Relaxed surfaces of CsTaW8S12Se6 (P63/mmc)

Miller indices refer to the conventional cell with roughly a = 9.7 Å, c = 17.7 Å. A slab's termination, or an adsorbate's site, needn't be the most stable one. Unless it was free, the lattice is the bulk crystal's, which may come from another functional.

A (10-13) slab (6 Cs, 72 S, 36 Se, 6 Ta and 48 W atoms), relaxed in r2SCAN+rVV10 with the first 65 atoms held:
168
Lattice="9.6914 0 0 4.8457 30.8099 0 0 0 30.5603" pbc="T T F"
W 3.216 12.813 12.493
W 6.475 12.813 12.493
Ta 9.691 12.791 12.508
S 3.237 15.21 12.696
S 6.454 15.21 12.696
S 9.691 15.229 12.689
Se 9.691 24.538 13.027
S 6.481 24.643 13.114
S 12.901 24.643 13.114
Se 3.209 8.762 13.289
Se 6.482 8.762 13.289
W 6.43 27.054 13.314
W 9.691 27.053 13.315
W 12.952 27.054 13.314
S 9.691 8.844 13.398
Cs 4.846 3.374 13.718
S 4.846 28.713 14.038
W 4.846 10.505 14.121
W 8.107 10.503 14.122
W 11.276 10.503 14.122
Se 8.055 28.796 14.147
Se 11.328 28.796 14.147
S 8.056 12.914 14.322
S 11.327 12.914 14.322
Se 4.846 13.019 14.408
S 4.846 22.328 14.746
S 8.083 22.347 14.739
S 11.3 22.347 14.739
W 8.062 24.744 14.942
W 11.321 24.744 14.942
Ta 4.846 24.766 14.927
S 1.609 6.567 15.003
S 4.846 6.581 14.988
S 8.083 6.567 15.003
W 3.214 8.197 15.748
W 6.477 8.197 15.748
W 9.691 8.218 15.733
S 6.481 26.433 15.652
S 12.901 26.433 15.652
Se 9.691 26.479 15.78
S 9.691 10.628 15.928
Se 3.209 10.703 16.042
Se 6.482 10.703 16.042
Cs 9.691 15.349 16.136
Se 3.209 19.995 16.23
Se 6.482 19.995 16.23
S 9.691 20.07 16.345
Se 9.691 4.219 16.492
W 6.477 22.501 16.524
W 9.691 22.48 16.539
W 12.905 22.501 16.524
S 3.21 4.265 16.621
S 6.481 4.265 16.621
Ta 4.846 5.932 17.345
W 1.629 5.954 17.33
W 8.062 5.954 17.33
S 4.846 24.118 17.284
S 8.083 24.131 17.269
S 11.3 24.131 17.269
S 1.609 8.351 17.533
S 4.846 8.37 17.526
S 8.083 8.351 17.533
Se 4.846 17.679 17.864
S 8.056 17.784 17.951
S 11.327 17.784 17.951
Se 1.584 4.557 7.363
Se 8.107 4.557 7.363
Se 9.691 0.539 8.107
S 4.846 3.62 8.081
Se 9.691 19.259 8.088
S 3.139 0.653 8.209
S 6.552 0.653 8.209
Se 8.033 15.817 8.427
Se 11.35 15.817 8.427
S 3.243 19.252 8.436
S 6.448 19.252 8.436
W 2.739 2.894 8.587
W 6.953 2.894 8.587
W 9.691 2.893 8.595
S 4.846 15.778 8.553
Cs 9.691 10.229 8.925
W 9.691 17.426 9.391
W 3.353 17.39 9.469
W 6.338 17.39 9.469
S 6.449 29.165 9.91
S 9.691 29.242 9.873
S 12.934 29.165 9.91
Ta 4.846 0.856 10.041
W 1.592 0.742 10.128
W 8.099 0.742 10.128
S 9.691 13.488 10.139
S 3.223 13.451 10.162
S 6.468 13.451 10.162
S 3.129 2.521 10.831
S 6.563 2.521 10.831
W 4.846 15.074 10.923
W 8.051 15.097 10.919
W 11.332 15.097 10.919
Se 9.691 2.587 10.982
S 4.846 17.528 11.302
Se 8.06 17.668 11.29
Se 11.323 17.668 11.29
Cs 4.846 21.196 11.351
Se 8.062 26.865 11.394
Se 11.321 26.865 11.394
S 4.846 26.914 11.514
Se 4.846 11.081 11.653
W 4.846 29.32 11.712
W 8.061 29.376 11.675
W 11.321 29.376 11.675
S 8.057 11.124 11.779
S 11.326 11.124 11.779
S 4.846 0.21 12.397
S 1.601 0.163 12.456
S 8.09 0.163 12.456
Se 1.637 1.889 18.073
Se 8.054 1.889 18.073
S 4.846 2.015 18.138
W 4.846 20.193 18.151
W 8.115 20.186 18.159
W 11.268 20.186 18.159
W 3.257 3.63 18.942
W 6.434 3.63 18.942
W 9.691 3.613 18.944
S 9.691 21.851 18.877
Se 6.49 21.929 18.985
Se 12.893 21.929 18.985
Cs 4.846 27.026 18.965
S 3.209 6.045 19.166
S 6.483 6.045 19.166
Se 9.691 6.127 19.25
S 3.232 15.437 19.436
S 6.459 15.437 19.436
S 9.691 15.297 19.707
S 4.846 30.42 19.667
S 8.122 30.456 19.661
S 11.261 30.456 19.661
Ta 9.691 17.841 19.778
W 3.227 17.905 19.762
W 6.464 17.905 19.762
W 4.846 1.37 20.447
W 1.626 1.258 20.51
W 8.065 1.258 20.51
S 8.099 19.537 20.504
S 11.284 19.537 20.504
Se 4.846 19.645 20.617
S 4.846 3.759 20.741
Se 1.626 3.755 20.878
Se 8.065 3.755 20.878
Cs 4.846 8.618 20.917
W 4.846 15.787 21.187
W 7.851 15.623 21.302
W 11.532 15.623 21.302
Ta 4.846 29.761 21.892
W 8.429 29.991 21.905
W 10.953 29.991 21.905
S 6.628 28.339 22.06
S 12.755 28.339 22.06
S 9.691 16.988 22.168
S 3.235 17.292 22.164
S 6.457 17.292 22.164
S 3.264 1.407 22.34
S 6.427 1.407 22.34
S 9.691 1.27 22.377
S 4.846 14.001 22.374
Se 7.98 13.723 22.557
Se 11.403 13.723 22.557
Se 9.691 28.394 23.271

A (10-13) slab (6 Cs, 72 S, 36 Se, 6 Ta and 48 W atoms), relaxed in r2SCAN+rVV10 with the first 65 atoms held:
168
Lattice="9.6914 0 0 4.8457 30.8099 0 0 0 30.5603" pbc="T T F"
W 3.216 12.813 12.493
W 6.475 12.813 12.493
Ta 9.691 12.791 12.508
S 3.237 15.21 12.696
S 6.454 15.21 12.696
S 9.691 15.229 12.689
Se 9.691 24.538 13.027
S 6.481 24.643 13.114
S 12.901 24.643 13.114
Se 3.209 8.762 13.289
Se 6.482 8.762 13.289
W 6.43 27.054 13.314
W 9.691 27.053 13.315
W 12.952 27.054 13.314
S 9.691 8.844 13.398
Cs 4.846 3.374 13.718
S 4.846 28.713 14.038
W 4.846 10.505 14.121
W 8.107 10.503 14.122
W 11.276 10.503 14.122
Se 8.055 28.796 14.147
Se 11.328 28.796 14.147
S 8.056 12.914 14.322
S 11.327 12.914 14.322
Se 4.846 13.019 14.408
S 4.846 22.328 14.746
S 8.083 22.347 14.739
S 11.3 22.347 14.739
W 8.062 24.744 14.942
W 11.321 24.744 14.942
Ta 4.846 24.766 14.927
S 1.609 6.567 15.003
S 4.846 6.581 14.988
S 8.083 6.567 15.003
W 3.214 8.197 15.748
W 6.477 8.197 15.748
W 9.691 8.218 15.733
S 6.481 26.433 15.652
S 12.901 26.433 15.652
Se 9.691 26.479 15.78
S 9.691 10.628 15.928
Se 3.209 10.703 16.042
Se 6.482 10.703 16.042
Cs 9.691 15.349 16.136
Se 3.209 19.995 16.23
Se 6.482 19.995 16.23
S 9.691 20.07 16.345
Se 9.691 4.219 16.492
W 6.477 22.501 16.524
W 9.691 22.48 16.539
W 12.905 22.501 16.524
S 3.21 4.265 16.621
S 6.481 4.265 16.621
Ta 4.846 5.932 17.345
W 1.629 5.954 17.33
W 8.062 5.954 17.33
S 4.846 24.118 17.284
S 8.083 24.131 17.269
S 11.3 24.131 17.269
S 1.609 8.351 17.533
S 4.846 8.37 17.526
S 8.083 8.351 17.533
Se 4.846 17.679 17.864
S 8.056 17.784 17.951
S 11.327 17.784 17.951
Se 1.573 4.549 7.393
Se 8.119 4.549 7.393
S 4.846 3.81 7.949
Se 9.691 0.557 8.09
Se 9.691 19.294 8.109
S 3.171 0.668 8.212
S 6.52 0.668 8.212
Se 8.028 15.844 8.437
Se 11.355 15.844 8.437
S 3.285 19.251 8.437
S 6.406 19.251 8.437
S 4.846 15.756 8.539
W 2.812 2.905 8.582
W 6.879 2.905 8.582
W 9.691 2.91 8.589
Cs 9.691 10.242 8.916
W 9.691 17.447 9.39
W 3.405 17.387 9.475
W 6.286 17.387 9.475
S 6.449 29.183 9.906
S 9.691 29.22 9.885
S 12.934 29.183 9.906
W 1.596 0.765 10.117
Ta 4.846 0.834 10.063
W 8.095 0.765 10.117
S 9.691 13.495 10.138
S 3.22 13.453 10.163
S 6.471 13.453 10.163
S 3.161 2.53 10.82
S 6.53 2.53 10.82
W 4.846 15.074 10.924
W 8.05 15.101 10.921
W 11.333 15.101 10.921
Se 9.691 2.616 10.977
S 4.846 17.533 11.334
Se 8.051 17.672 11.275
Se 11.331 17.672 11.275
Cs 4.846 21.243 11.342
Se 8.059 26.864 11.395
Se 11.324 26.864 11.395
S 4.846 26.924 11.512
Se 4.846 11.082 11.653
W 4.846 29.333 11.709
W 8.061 29.373 11.68
W 11.322 29.373 11.68
S 8.057 11.125 11.779
S 11.326 11.125 11.779
S 1.603 0.176 12.447
S 4.846 0.194 12.419
S 8.088 0.176 12.447
Se 1.637 1.89 18.073
Se 8.054 1.89 18.073
S 4.846 2.016 18.14
W 4.846 20.192 18.151
W 8.115 20.186 18.159
W 11.268 20.186 18.159
W 3.257 3.631 18.943
W 6.434 3.631 18.943
W 9.691 3.613 18.944
S 9.691 21.85 18.877
Cs 4.846 27.036 18.926
Se 6.49 21.929 18.985
Se 12.893 21.929 18.985
S 3.209 6.046 19.166
S 6.483 6.046 19.166
Se 9.691 6.127 19.25
S 3.231 15.436 19.434
S 6.46 15.436 19.434
S 9.691 15.296 19.704
S 4.846 30.42 19.665
S 8.123 30.458 19.662
S 11.26 30.458 19.662
Ta 9.691 17.839 19.777
W 3.227 17.903 19.762
W 6.465 17.903 19.762
W 4.846 1.371 20.45
W 1.626 1.258 20.51
W 8.065 1.258 20.51
S 8.099 19.535 20.504
S 11.284 19.535 20.504
Se 4.846 19.643 20.617
S 4.846 3.76 20.741
Se 1.626 3.756 20.878
Se 8.066 3.756 20.878
Cs 4.846 8.642 20.907
W 4.846 15.786 21.184
W 7.852 15.621 21.3
W 11.531 15.621 21.3
Ta 4.846 29.76 21.889
W 8.426 29.995 21.906
W 10.957 29.995 21.906
S 6.631 28.341 22.061
S 12.752 28.341 22.061
S 9.691 16.987 22.168
S 3.234 17.288 22.164
S 6.458 17.288 22.164
S 3.262 1.409 22.342
S 6.429 1.409 22.342
S 9.691 1.268 22.377
S 4.846 13.999 22.37
Se 7.975 13.718 22.553
Se 11.407 13.718 22.553
Se 9.691 28.412 23.286

A (10-13) slab (6 Cs, 72 S, 36 Se, 6 Ta and 48 W atoms), relaxed in r2SCAN+rVV10 with the first 68 atoms held:
168
Lattice="9.6914 0 0 4.8457 30.8099 0 0 0 30.8039" pbc="T T F"
S 3.237 15.21 12.61
S 6.454 15.21 12.61
S 9.691 15.229 12.602
Se 9.691 24.538 12.94
S 6.481 24.643 13.027
S 12.901 24.643 13.027
Se 3.209 8.762 13.202
Se 6.482 8.762 13.202
W 6.43 27.054 13.227
W 9.691 27.053 13.228
W 12.952 27.054 13.227
S 9.691 8.844 13.311
Cs 4.846 3.374 13.631
W 4.846 10.505 14.034
W 8.107 10.503 14.035
W 11.276 10.503 14.035
S 4.846 28.713 13.951
Se 8.055 28.796 14.06
Se 11.328 28.796 14.06
S 8.056 12.914 14.235
S 11.327 12.914 14.235
Se 4.846 13.019 14.322
S 4.846 22.328 14.66
S 8.083 22.347 14.652
S 11.3 22.347 14.652
Ta 4.846 24.766 14.84
S 1.609 6.567 14.916
S 4.846 6.581 14.901
S 8.083 6.567 14.916
W 8.062 24.744 14.856
W 11.321 24.744 14.856
W 9.691 8.218 15.646
S 6.481 26.433 15.565
S 12.901 26.433 15.565
W 3.214 8.197 15.661
W 6.477 8.197 15.661
Se 9.691 26.479 15.693
S 9.691 10.628 15.841
Se 3.209 10.703 15.955
Se 6.482 10.703 15.955
Cs 9.691 15.349 16.049
Se 3.209 19.995 16.144
Se 6.482 19.995 16.144
S 9.691 20.07 16.258
Se 9.691 4.219 16.405
W 6.477 22.501 16.438
W 12.905 22.501 16.438
S 3.21 4.265 16.534
S 6.481 4.265 16.534
W 9.691 22.48 16.452
W 1.629 5.954 17.243
W 8.062 5.954 17.243
S 4.846 24.118 17.197
S 8.083 24.131 17.182
S 11.3 24.131 17.182
Ta 4.846 5.932 17.259
S 1.609 8.351 17.447
S 4.846 8.37 17.439
S 8.083 8.351 17.447
Se 4.846 17.679 17.777
S 8.056 17.784 17.864
S 11.327 17.784 17.864
Se 1.636 1.903 18.039
Se 8.055 1.903 18.039
S 4.846 1.985 18.148
W 4.846 20.194 18.065
W 8.107 20.195 18.064
W 11.276 20.195 18.064
Se 1.542 4.31 7.155
Se 8.149 4.31 7.155
S 4.846 3.305 7.878
Se 9.691 19.272 8.008
S 3.031 0.475 8.156
S 6.661 0.475 8.156
Se 8.034 15.832 8.341
Se 11.349 15.832 8.341
W 2.703 2.72 8.437
W 6.988 2.72 8.437
S 3.239 19.273 8.366
S 6.452 19.273 8.366
S 4.846 15.798 8.472
W 9.691 2.694 8.575
Cs 9.691 10.285 8.827
W 9.691 17.44 9.312
W 3.344 17.405 9.389
W 6.347 17.405 9.389
S 6.389 29.193 9.815
S 9.691 29.193 9.784
S 12.994 29.193 9.815
Ta 4.846 0.802 9.91
S 9.691 13.502 10.043
W 1.505 0.75 10.077
W 8.186 0.75 10.077
S 3.222 13.461 10.069
S 6.469 13.461 10.069
S 3.133 2.475 10.693
S 6.558 2.475 10.693
W 4.846 15.082 10.835
W 8.051 15.107 10.832
W 11.331 15.107 10.832
Se 9.691 2.685 10.95
S 4.846 17.532 11.218
Se 8.061 17.676 11.215
Se 11.321 17.676 11.215
Cs 4.846 21.17 11.232
Se 8.055 26.864 11.305
Se 11.327 26.864 11.305
S 4.846 26.923 11.43
Se 4.846 11.089 11.567
W 4.846 29.334 11.646
W 8.056 29.373 11.582
W 11.327 29.373 11.582
S 8.058 11.13 11.69
S 11.324 11.13 11.69
S 4.846 0.199 12.273
S 1.607 0.173 12.392
S 8.084 0.173 12.392
W 3.212 12.823 12.399
W 6.48 12.823 12.399
Ta 9.691 12.804 12.409
S 9.691 21.852 18.787
W 3.261 3.649 18.875
W 6.431 3.649 18.875
W 9.691 3.638 18.875
Se 6.484 21.933 18.899
Se 12.899 21.933 18.899
Cs 4.846 27.069 18.914
S 3.216 6.066 19.073
S 6.476 6.066 19.073
Se 9.691 6.151 19.16
Cs 4.846 11.969 19.406
S 9.691 15.368 19.439
S 3.237 15.453 19.421
S 6.455 15.453 19.421
W 3.213 17.887 19.678
W 6.478 17.887 19.678
Ta 9.691 17.856 19.69
S 4.846 30.456 19.661
S 8.125 30.486 19.684
S 11.258 30.486 19.684
S 8.082 19.549 20.41
S 11.301 19.549 20.41
W 1.628 1.304 20.489
W 8.063 1.304 20.489
W 4.846 1.408 20.453
Se 4.846 19.611 20.532
S 4.846 3.807 20.676
Se 1.628 3.811 20.805
Se 8.063 3.811 20.805
W 8.08 15.63 21.148
W 11.303 15.63 21.148
W 4.846 15.698 21.188
Se 9.691 11.942 21.365
Se 7.832 13.31 21.837
Se 11.551 13.31 21.837
Ta 4.846 29.834 21.894
W 8.414 30.071 21.939
W 10.969 30.071 21.939
S 3.194 17.2 22.025
S 6.498 17.2 22.025
S 9.691 17.126 22.102
S 6.632 28.409 22.081
S 12.751 28.409 22.081
S 9.691 1.348 22.349
S 3.25 1.494 22.33
S 6.442 1.494 22.33
S 4.846 14.009 22.523
Se 9.691 28.542 23.367

A (10-13) slab (6 Cs, 72 S, 36 Se, 6 Ta and 48 W atoms), relaxed in r2SCAN+rVV10 with the first 68 atoms held:
168
Lattice="9.6914 0 0 4.8457 30.8099 0 0 0 30.8039" pbc="T T F"
S 3.237 15.21 12.61
S 6.454 15.21 12.61
S 9.691 15.229 12.602
Se 9.691 24.538 12.94
S 6.481 24.643 13.027
S 12.901 24.643 13.027
Se 3.209 8.762 13.202
Se 6.482 8.762 13.202
W 6.43 27.054 13.227
W 9.691 27.053 13.228
W 12.952 27.054 13.227
S 9.691 8.844 13.311
Cs 4.846 3.374 13.631
W 4.846 10.505 14.034
W 8.107 10.503 14.035
W 11.276 10.503 14.035
S 4.846 28.713 13.951
Se 8.055 28.796 14.06
Se 11.328 28.796 14.06
S 8.056 12.914 14.235
S 11.327 12.914 14.235
Se 4.846 13.019 14.322
S 4.846 22.328 14.66
S 8.083 22.347 14.652
S 11.3 22.347 14.652
Ta 4.846 24.766 14.84
S 1.609 6.567 14.916
S 4.846 6.581 14.901
S 8.083 6.567 14.916
W 8.062 24.744 14.856
W 11.321 24.744 14.856
W 9.691 8.218 15.646
S 6.481 26.433 15.565
S 12.901 26.433 15.565
W 3.214 8.197 15.661
W 6.477 8.197 15.661
Se 9.691 26.479 15.693
S 9.691 10.628 15.841
Se 3.209 10.703 15.955
Se 6.482 10.703 15.955
Cs 9.691 15.349 16.049
Se 3.209 19.995 16.144
Se 6.482 19.995 16.144
S 9.691 20.07 16.258
Se 9.691 4.219 16.405
W 6.477 22.501 16.438
W 12.905 22.501 16.438
S 3.21 4.265 16.534
S 6.481 4.265 16.534
W 9.691 22.48 16.452
W 1.629 5.954 17.243
W 8.062 5.954 17.243
S 4.846 24.118 17.197
S 8.083 24.131 17.182
S 11.3 24.131 17.182
Ta 4.846 5.932 17.259
S 1.609 8.351 17.447
S 4.846 8.37 17.439
S 8.083 8.351 17.447
Se 4.846 17.679 17.777
S 8.056 17.784 17.864
S 11.327 17.784 17.864
Se 1.636 1.903 18.039
Se 8.055 1.903 18.039
S 4.846 1.985 18.148
W 4.846 20.194 18.065
W 8.107 20.195 18.064
W 11.276 20.195 18.064
Se 1.544 4.375 7.266
Se 8.147 4.375 7.266
S 4.846 3.305 7.897
Se 9.691 19.319 8.042
S 3.023 0.467 8.155
S 6.668 0.467 8.155
Se 8.029 15.862 8.352
Se 11.354 15.862 8.352
S 3.283 19.266 8.361
S 6.408 19.266 8.361
W 2.722 2.717 8.455
W 6.969 2.717 8.455
S 4.846 15.768 8.455
W 9.691 2.749 8.594
Cs 9.691 10.284 8.83
W 9.691 17.463 9.311
W 3.406 17.398 9.395
W 6.285 17.398 9.395
S 6.387 29.205 9.817
S 9.691 29.187 9.786
S 12.996 29.205 9.817
Ta 4.846 0.794 9.906
S 9.691 13.51 10.04
W 1.508 0.768 10.072
W 8.183 0.768 10.072
S 3.219 13.462 10.072
S 6.473 13.462 10.072
S 3.143 2.471 10.705
S 6.548 2.471 10.705
W 4.846 15.08 10.837
W 8.051 15.11 10.833
W 11.332 15.11 10.833
Se 9.691 2.703 10.969
Se 8.05 17.68 11.196
Se 11.333 17.68 11.196
Cs 4.846 21.213 11.229
S 4.846 17.535 11.255
Se 8.055 26.865 11.304
Se 11.328 26.865 11.304
S 4.846 26.925 11.429
Se 4.846 11.089 11.567
W 4.846 29.335 11.647
W 8.054 29.374 11.583
W 11.329 29.374 11.583
S 8.059 11.131 11.691
S 11.324 11.131 11.691
S 4.846 0.195 12.272
S 1.606 0.176 12.39
S 8.085 0.176 12.39
W 3.212 12.822 12.401
W 6.48 12.822 12.401
Ta 9.691 12.806 12.408
S 9.691 21.852 18.787
W 3.261 3.649 18.875
W 6.431 3.649 18.875
W 9.691 3.638 18.875
Se 6.484 21.933 18.899
Se 12.899 21.933 18.899
Cs 4.846 27.074 18.888
S 3.215 6.066 19.073
S 6.476 6.066 19.073
Se 9.691 6.151 19.16
Cs 4.846 11.972 19.404
S 9.691 15.363 19.441
S 3.238 15.452 19.418
S 6.454 15.452 19.418
W 3.209 17.884 19.678
W 6.482 17.884 19.678
Ta 9.691 17.855 19.69
S 4.846 30.455 19.662
S 8.125 30.488 19.684
S 11.258 30.488 19.684
S 8.084 19.548 20.41
S 11.299 19.548 20.41
W 1.627 1.304 20.49
W 8.064 1.304 20.49
W 4.846 1.41 20.454
Se 4.846 19.606 20.53
S 4.846 3.809 20.676
Se 1.628 3.811 20.804
Se 8.063 3.811 20.804
W 8.079 15.631 21.145
W 11.304 15.631 21.145
W 4.846 15.695 21.185
Se 9.691 11.947 21.372
Se 7.827 13.31 21.84
Se 11.556 13.31 21.84
Ta 4.846 29.831 21.896
W 8.413 30.075 21.939
W 10.97 30.075 21.939
S 3.197 17.198 22.026
S 6.495 17.198 22.026
S 9.691 17.124 22.102
S 6.636 28.412 22.089
S 12.747 28.412 22.089
S 9.691 1.345 22.349
S 3.249 1.496 22.331
S 6.442 1.496 22.331
S 4.846 14 22.515
Se 9.691 28.561 23.384

A (20-23) slab (8 Cs, 96 S, 48 Se, 8 Ta and 64 W atoms), relaxed in r2SCAN+rVV10 with the first 81 atoms held:
224
Lattice="9.6914 0 0 4.8457 43.5323 0 0 0 29.9445" pbc="T T F"
W 6.475 35.041 12.491
W 12.908 35.041 12.491
S 8.056 36.87 12.597
S 11.327 36.87 12.597
Se 4.846 36.956 12.703
Se 3.209 0.082 12.836
Se 6.482 0.082 12.836
S 9.691 0.196 12.911
W 1.585 2.002 13.041
W 4.846 2.003 13.04
W 8.107 2.002 13.041
S 6.454 32.713 13.098
S 9.691 32.698 13.112
S 12.928 32.713 13.098
Cs 9.691 7.242 13.325
S 4.846 25.319 13.538
W 1.585 12.482 13.609
W 4.846 12.481 13.61
W 8.107 12.482 13.609
S 8.083 25.304 13.552
S 11.3 25.304 13.552
S 9.691 14.288 13.739
Se 3.209 14.402 13.814
Se 6.482 14.402 13.814
Se 9.691 21.061 13.947
S 3.21 21.147 14.053
S 6.481 21.147 14.053
Se 4.846 10.015 14.177
S 1.636 10.143 14.224
S 8.056 10.143 14.224
Ta 4.846 22.96 14.181
W 8.062 22.976 14.159
W 11.321 22.976 14.159
S 9.691 2.722 14.702
W 8.06 33.453 14.73
W 11.323 33.453 14.73
Se 3.209 2.831 14.785
Se 6.482 2.831 14.785
W 4.846 33.439 14.751
S 6.454 35.239 14.889
S 9.691 35.231 14.908
S 12.928 35.239 14.889
Cs 9.691 38.678 15.037
S 6.454 42.117 15.184
S 9.691 42.125 15.165
S 12.928 42.117 15.184
W 3.214 0.37 15.343
W 6.477 0.37 15.343
W 9.691 0.385 15.322
Se 8.055 30.993 15.289
Se 11.328 30.993 15.289
S 4.846 31.101 15.371
S 3.21 23.681 15.849
S 6.481 23.681 15.849
W 3.216 10.848 15.915
W 6.475 10.848 15.915
Ta 9.691 10.863 15.892
Se 9.691 23.809 15.896
S 1.636 12.676 16.02
S 8.056 12.676 16.02
Se 4.846 12.763 16.126
Se 8.055 19.421 16.259
Se 11.328 19.421 16.259
S 4.846 19.535 16.335
S 3.237 8.52 16.522
S 6.454 8.52 16.522
S 9.691 8.504 16.535
W 3.261 21.341 16.464
W 6.43 21.341 16.464
W 9.691 21.342 16.463
Cs 4.846 26.581 16.748
S 1.609 1.11 16.975
S 4.846 1.126 16.962
S 8.083 1.11 16.975
W 6.43 31.821 17.032
W 9.691 31.82 17.034
W 12.952 31.821 17.032
S 4.846 33.627 17.162
Se 8.055 33.741 17.237
Se 11.328 33.741 17.237
Se 4.846 40.4 17.371
Se 9.691 16.552 7.398
Cs 9.691 0.308 7.934
Se 4.846 27.634 7.883
S 9.691 3.904 8.241
S 8.136 27.668 8.173
S 11.247 27.668 8.173
S 3.318 3.611 8.265
S 6.374 3.611 8.265
Se 6.481 36.071 8.385
Se 12.901 36.071 8.385
S 3.057 17.11 8.569
S 6.635 17.11 8.569
S 9.691 35.928 8.554
W 1.926 5.191 9.17
W 7.766 5.191 9.17
Ta 4.846 15.835 9.221
S 3.263 7.002 9.34
S 6.428 7.002 9.34
W 8.414 15.588 9.256
W 10.969 15.588 9.256
Se 3.183 24.48 9.322
Se 6.509 24.48 9.322
W 4.846 5.109 9.392
S 9.691 24.432 9.436
S 1.597 13.353 9.631
S 8.095 13.353 9.631
S 4.846 13.491 9.564
W 4.846 26.305 9.696
W 8.261 26.281 9.789
W 11.122 26.281 9.789
Cs 9.691 31.145 9.954
S 9.691 6.164 10.248
W 4.846 36.688 10.194
W 8.14 36.656 10.193
W 11.243 36.656 10.193
Se 6.483 38.584 10.168
Se 12.9 38.584 10.168
S 9.691 38.447 10.322
Se 4.846 1.687 10.546
S 1.554 1.664 10.61
S 8.137 1.664 10.61
W 3 3.515 10.746
W 6.692 3.515 10.746
Se 4.846 34.224 10.735
Ta 9.691 3.581 10.788
S 8.053 34.313 10.807
S 11.33 34.313 10.807
Cs 4.846 19.451 11.188
W 3.218 14.147 11.304
W 6.474 14.147 11.304
W 9.691 14.059 11.372
Se 3.204 27.157 11.387
Se 6.487 27.157 11.387
S 8.126 15.949 11.52
S 11.257 15.949 11.52
S 4.846 15.988 11.534
S 9.691 27.059 11.488
S 8.069 22.804 11.75
S 11.314 22.804 11.75
S 4.846 22.85 11.713
Se 3.219 11.68 11.844
Se 6.473 11.68 11.844
Se 4.846 4.827 11.938
W 3.197 24.615 11.912
W 6.495 24.615 11.912
W 9.691 24.59 11.923
S 9.691 11.725 11.964
S 1.609 4.344 12.475
S 8.083 4.344 12.475
Ta 9.691 35.054 12.468
S 3.304 29.437 17.474
S 6.388 29.437 17.474
S 8.045 40.504 17.479
S 11.338 40.504 17.479
W 6.465 42.325 17.588
Ta 9.691 42.31 17.606
W 12.918 42.325 17.588
Se 9.691 29.332 17.736
S 4.846 22.098 18.11
W 1.649 9.208 18.161
W 4.846 9.232 18.15
W 8.042 9.208 18.161
Se 8.064 22.143 18.229
Se 11.318 22.143 18.229
S 3.223 11.019 18.324
S 6.468 11.019 18.324
S 9.691 10.973 18.361
S 9.691 17.835 18.539
S 4.846 6.763 18.584
S 3.28 17.874 18.553
S 6.411 17.874 18.553
Se 1.641 6.666 18.683
Se 8.05 6.666 18.683
W 4.846 19.764 18.702
W 8.063 19.676 18.769
W 11.32 19.676 18.769
Cs 9.691 14.369 18.891
Ta 4.846 30.233 19.197
W 7.716 30.182 19.244
W 11.667 30.182 19.244
S 8.051 43.062 19.264
S 11.332 43.062 19.264
Se 4.846 43.155 19.347
S 6.385 32.108 19.47
S 12.998 32.108 19.47
Se 9.691 31.87 19.626
S 9.691 38.933 19.741
S 7.894 27.716 19.81
S 11.489 27.716 19.81
W 4.846 40.692 19.873
W 8.146 40.724 19.881
W 11.237 40.724 19.881
Se 6.479 38.804 19.952
Se 12.904 38.804 19.952
Cs 4.846 2.742 20.108
W 3.415 7.54 20.282
W 6.277 7.54 20.282
W 9.691 7.517 20.376
S 3.249 20.47 20.443
S 6.443 20.47 20.443
S 9.691 20.332 20.508
W 9.691 29.182 20.497
S 4.846 9.388 20.638
Se 1.663 9.341 20.752
Se 8.028 9.341 20.752
W 3.566 18.235 20.817
W 6.125 18.235 20.817
Ta 9.691 17.989 20.852
S 4.846 26.67 20.882
W 3.618 28.655 21.143
W 6.073 28.655 21.143
S 7.902 16.712 21.501
S 11.48 16.712 21.501
S 9.691 41.464 21.516
S 7.888 30.2 21.746
S 11.495 30.2 21.746
Se 6.479 41.272 21.696
Se 12.904 41.272 21.696
S 3.289 6.15 21.895
S 6.402 6.15 21.895
Se 9.691 6.188 22.188
Se 4.846 17.276 22.675
S 4.846 29.236 23.04
